Relaxed structures: R-3m RbNdS2(10-11) on Fd-3m Si(100)

4 cells of RbNdS2(10-11) on 9 of Si(100), with [1-210] along [01-3]; the film is strained by +4.2% and −1.8% in the plane and −0.7% along its normal. The learned potential PET-MAD placed the film on the substrate, for up to three pairs of terminations. DFT then relaxed up to 6 Å on each side of the interface, with the rest of the substrate held and the rest of the film rigid, and the same atoms of each slab alone.

The interface (18 H, 24 Nd, 24 Rb, 48 S and 153 Si atoms), relaxed in r2SCAN+rVV10:
267
Lattice="3.8403 7.6806 0 -15.3612 3.8403 0 0 0 60.48" pbc="T T F"
H -5.758 1.659 7.429
H -1.917 1.659 7.429
H -13.438 5.5 7.429
H -9.598 5.5 7.429
H -5.758 5.5 7.429
H -1.917 5.5 7.429
H 1.923 5.5 7.429
H -9.598 9.34 7.429
H -5.758 9.34 7.429
H -13.447 3.691 8.579
H -9.606 3.691 8.579
H -5.766 3.69 8.579
H -1.926 3.691 8.579
H -13.447 7.531 8.579
H -9.606 7.531 8.579
H -5.766 7.531 8.579
H -1.926 7.531 8.579
H 1.915 7.531 8.579
Si -5.761 2.223 8.803
Si -1.92 2.223 8.803
Si -13.441 6.063 8.803
Si -9.601 6.063 8.803
Si -5.761 6.063 8.803
Si -1.92 6.063 8.803
Si 1.92 6.063 8.803
Si -9.601 9.904 8.803
Si -5.761 9.904 8.803
Si -3.842 1.895 10.094
Si -0.001 1.895 10.094
Si -11.522 5.736 10.094
Si -7.682 5.736 10.094
Si -3.842 5.736 10.094
Si -0.001 5.736 10.094
Si -11.522 9.576 10.094
Si -7.682 9.576 10.094
Si -3.842 9.576 10.094
Si -11.521 3.818 11.451
Si -7.68 3.818 11.451
Si -3.84 3.818 11.451
Si 0 3.818 11.451
Si -11.521 7.658 11.451
Si -7.68 7.658 11.451
Si -3.84 7.658 11.451
Si 0 7.658 11.451
Si -11.521 11.498 11.451
Si -13.441 3.842 12.807
Si -9.601 3.842 12.807
Si -5.761 3.842 12.807
Si -1.921 3.842 12.807
Si 1.92 3.842 12.807
Si -9.601 7.683 12.807
Si -5.761 7.683 12.807
Si -1.921 7.683 12.807
Si 1.92 7.683 12.807
Si -5.76 1.92 14.161
Si -1.92 1.92 14.161
Si -13.441 5.76 14.161
Si -9.601 5.76 14.161
Si -5.76 5.76 14.161
Si -1.92 5.76 14.161
Si 1.92 5.76 14.161
Si -9.601 9.601 14.161
Si -5.76 9.601 14.161
Si -7.681 1.92 15.519
Si -3.84 1.92 15.519
Si 0 1.92 15.519
Si -11.521 5.76 15.519
Si -7.681 5.76 15.519
Si -3.84 5.76 15.519
Si 0 5.76 15.519
Si -11.521 9.601 15.519
Si -7.681 9.601 15.519
Si 0 0 16.877
Si -11.521 3.84 16.877
Si -7.681 3.84 16.877
Si -3.84 3.84 16.877
Si 0 3.84 16.877
Si -11.521 7.681 16.877
Si -7.681 7.681 16.877
Si -3.84 7.681 16.877
Si 0 7.681 16.877
Si -13.441 3.84 18.234
Si -9.601 3.84 18.234
Si -5.76 3.84 18.234
Si -1.92 3.84 18.234
Si 1.92 3.84 18.234
Si -9.601 7.681 18.234
Si -5.76 7.681 18.234
Si -1.92 7.681 18.234
Si 1.92 7.681 18.234
Si -5.76 1.92 19.592
Si -1.92 1.92 19.592
Si -13.441 5.76 19.592
Si -9.601 5.76 19.592
Si -5.76 5.76 19.592
Si -1.92 5.76 19.592
Si 1.92 5.76 19.592
Si -9.601 9.601 19.592
Si -5.76 9.601 19.592
Si -7.681 1.92 20.95
Si -3.84 1.92 20.95
Si 0 1.92 20.95
Si -11.521 5.76 20.95
Si -7.681 5.76 20.95
Si -3.84 5.76 20.95
Si 0 5.76 20.95
Si -11.521 9.601 20.95
Si -7.681 9.601 20.95
Si 0 0 22.308
Si -11.521 3.84 22.308
Si -7.681 3.84 22.308
Si -3.84 3.84 22.308
Si 0 3.84 22.308
Si -11.521 7.681 22.308
Si -7.681 7.681 22.308
Si -3.84 7.681 22.308
Si 0 7.681 22.308
Si -13.441 3.84 23.665
Si -9.601 3.84 23.665
Si -5.76 3.84 23.665
Si -1.92 3.84 23.665
Si 1.92 3.84 23.665
Si -9.601 7.681 23.665
Si -5.76 7.681 23.665
Si -1.92 7.681 23.665
Si 1.92 7.681 23.665
Si -5.76 1.92 25.023
Si -1.92 1.92 25.023
Si -13.441 5.76 25.023
Si -9.601 5.76 25.023
Si -5.76 5.76 25.023
Si -1.92 5.76 25.023
Si 1.92 5.76 25.023
Si -9.601 9.601 25.023
Si -5.76 9.601 25.023
Si -11.521 9.576 26.345
Si -3.839 1.844 26.383
Si -7.694 1.973 26.37
Si -0.015 2.002 26.374
Si -11.516 5.665 26.391
Si -3.832 5.675 26.366
Si -7.698 5.839 26.388
Si -0.003 5.819 26.401
Si -7.676 9.61 26.428
Si -15.342 3.862 27.604
Si -11.566 7.612 27.645
Si -3.861 7.657 27.591
Si -3.754 3.721 27.731
Si -7.724 3.938 27.722
Si -0.07 3.942 27.769
Si -7.724 7.726 27.836
Si -11.528 3.795 27.882
Si -0.033 7.68 27.875
Si -5.741 3.768 28.933
Si 1.907 3.826 29.005
Si -13.565 3.856 29.111
Si -2.119 7.612 29.116
Si -9.757 7.71 29.134
Si -5.674 7.7 29.071
Si 2.059 7.766 29.083
Si -9.553 3.928 29.283
Si -1.928 3.87 29.275
Si -5.199 5.664 30.192
Si 2.524 5.747 30.213
Si -6.328 1.962 30.292
Si -4.858 9.598 30.323
Si -0.918 1.947 30.399
Si -13.808 5.817 30.407
Si -10.454 9.648 30.419
Si -2.678 5.75 30.59
Si -10.009 5.866 30.606
Rb -0.026 8.038 31.628
Rb -7.823 8.342 31.699
S -6.554 5.407 31.966
S 1.663 5.59 32.207
S -1.187 1.699 32.519
S -5.068 9.235 32.488
Nd -11.744 7.771 33.024
Nd -14.152 4.135 33.082
Nd -4.208 6.37 33.241
Nd -6.389 2.692 33.283
S -3.968 3.718 34.142
S -11.799 5.23 34.123
S -1.976 7.743 34.181
S -9.672 9.212 34.188
Rb -0.745 4.371 34.271
Rb -8.593 6.049 34.828
Rb 1.1 8.003 34.999
Rb -6.68 10.016 35.09
S 2.309 4.742 35.597
S 0.29 0.941 35.716
S -7.436 3.073 35.847
S -5.453 6.854 35.754
Nd -12.691 6.007 36.708
Nd -10.749 9.83 36.733
Nd -4.922 4.165 36.759
Nd -3.038 8.004 36.776
S -4.418 1.453 37.669
S -12.098 3.373 37.669
S -2.498 5.293 37.669
S -10.178 7.213 37.669
Rb -1.371 2.064 38.516
Rb -9.051 3.984 38.516
Rb 0.549 5.905 38.516
Rb -7.131 7.825 38.516
S -6 4.591 39.361
S -13.68 6.511 39.361
S -4.079 8.431 39.361
S -11.76 10.351 39.361
Nd -5.444 1.919 40.299
Nd -13.124 3.839 40.299
Nd -3.523 5.759 40.299
Nd -11.204 7.68 40.299
S -2.963 3.09 41.235
S -10.644 5.01 41.235
S -1.043 6.93 41.235
S -8.724 8.851 41.235
Rb 0.084 3.702 42.081
Rb -7.597 5.622 42.081
Rb 2.004 7.542 42.081
Rb -5.676 9.462 42.081
S -6.465 2.388 42.927
S -14.146 4.308 42.927
S -4.545 6.228 42.927
S -12.226 8.149 42.927
Nd -3.989 3.557 43.864
Nd -11.669 5.477 43.864
Nd -2.069 7.397 43.864
Nd -9.749 9.317 43.864
S -3.429 0.887 44.8
S -11.109 2.807 44.8
S -1.508 4.728 44.8
S -9.189 6.648 44.8
Rb -0.381 1.499 45.646
Rb -8.062 3.419 45.646
Rb 1.539 5.339 45.646
Rb -6.142 7.259 45.646
S -5.01 4.026 46.492
S -12.691 5.946 46.492
S -3.09 7.866 46.492
S -10.771 9.786 46.492
Nd -4.45 1.346 47.476
Nd -12.149 3.286 47.489
Nd -2.549 5.206 47.489
Nd -10.21 7.106 47.476
S -1.922 2.475 48.386
S -9.6 4.366 48.393
S 0.001 6.287 48.393
S -7.683 8.236 48.386
Rb 1.188 3.159 49.364
Rb -6.501 4.974 49.395
Rb 3.1 6.894 49.395
Rb -4.573 8.92 49.364
S -5.327 1.796 50.165
S -13.032 3.827 50.233
S -3.432 5.747 50.233
S -11.088 7.556 50.165
Nd -2.814 2.933 50.994
Nd -10.367 4.816 51.041
Nd -0.767 6.736 51.041
Nd -8.574 8.694 50.994
S -0.541 4.15 52.043
S -8.132 6.15 52.024
S 1.469 8.07 52.024
S -6.302 9.91 52.043
Rb 0.554 1.264 52.949
Rb -5.206 7.025 52.949

The strained slab of R-3m RbNdS2(10-11) alone (24 Nd, 24 Rb and 48 S atoms), relaxed in r2SCAN+rVV10:
96
Lattice="3.8403 7.6806 0 -15.3612 3.8403 0 0 0 35.84" pbc="T T F"
Rb -2.394 2.261 7.126
Rb -8.153 8.021 7.124
S 0.535 3.123 8.098
S -7.072 5.126 8.087
S 2.526 7.048 8.089
S -5.225 8.883 8.099
Nd -6.873 2.561 9.136
Nd -12.634 8.322 9.135
Nd -14.448 4.454 9.177
Nd -4.846 6.373 9.178
S -4.22 3.556 9.875
S -9.981 9.317 9.874
S -11.931 5.589 9.951
S -2.329 7.509 9.951
Rb -1.157 4.382 10.642
Rb -6.918 10.143 10.642
Rb -8.848 6.178 10.696
Rb 0.753 8.095 10.702
S 0.036 1.052 11.717
S -7.651 3.009 11.707
S 1.95 4.929 11.707
S -5.724 6.812 11.717
Nd -5.124 4.101 12.586
Nd -12.822 6.041 12.59
Nd -3.221 7.961 12.59
Nd -10.884 9.862 12.586
S -4.6 1.453 13.523
S -12.281 3.373 13.523
S -2.68 5.294 13.523
S -10.361 7.214 13.523
Rb -1.553 2.065 14.37
Rb -9.234 3.985 14.37
Rb 0.367 5.905 14.37
Rb -7.314 7.825 14.37
S -6.182 4.592 15.215
S -13.863 6.512 15.215
S -4.262 8.432 15.215
S -11.943 10.352 15.215
Nd -5.626 1.92 16.153
Nd -13.307 3.84 16.153
Nd -3.706 5.76 16.153
Nd -11.387 7.68 16.153
S -3.146 3.091 17.088
S -10.826 5.011 17.088
S -1.226 6.931 17.088
S -8.906 8.851 17.088
Rb -0.099 3.703 17.935
Rb -7.779 5.623 17.935
Rb 1.822 7.543 17.935
Rb -5.859 9.463 17.935
S -6.648 2.389 18.78
S -14.328 4.309 18.78
S -4.728 6.229 18.78
S -12.408 8.149 18.78
Nd -4.171 3.557 19.718
Nd -11.852 5.478 19.718
Nd -2.251 7.398 19.718
Nd -9.932 9.318 19.718
S -1.691 4.728 20.654
S -9.372 6.649 20.654
S 0.229 8.569 20.654
S -7.452 10.489 20.654
Rb -0.564 1.5 21.5
Rb -8.245 3.42 21.5
Rb 1.356 5.34 21.5
Rb -6.324 7.26 21.5
S -5.193 4.027 22.346
S -12.874 5.947 22.346
S -3.273 7.867 22.346
S -10.953 9.787 22.346
Nd -4.632 1.347 23.33
Nd -12.332 3.287 23.343
Nd -2.731 5.207 23.343
Nd -10.393 7.107 23.33
S -2.105 2.476 24.24
S -9.782 4.367 24.246
S -0.181 6.287 24.246
S -7.865 8.236 24.24
Rb 1.005 3.16 25.218
Rb -6.684 4.975 25.249
Rb 2.917 6.895 25.249
Rb -4.756 8.92 25.218
S -5.51 1.796 26.019
S -11.27 7.557 26.019
S -13.215 3.828 26.087
S -3.614 5.748 26.087
Nd -2.996 2.934 26.848
Nd -8.757 8.695 26.848
Nd -10.55 4.816 26.895
Nd -0.949 6.737 26.895
S -0.724 4.15 27.897
S -8.314 6.151 27.878
S 1.287 8.071 27.878
S -6.484 9.911 27.897
Rb 0.371 1.265 28.802
Rb -5.389 7.025 28.802
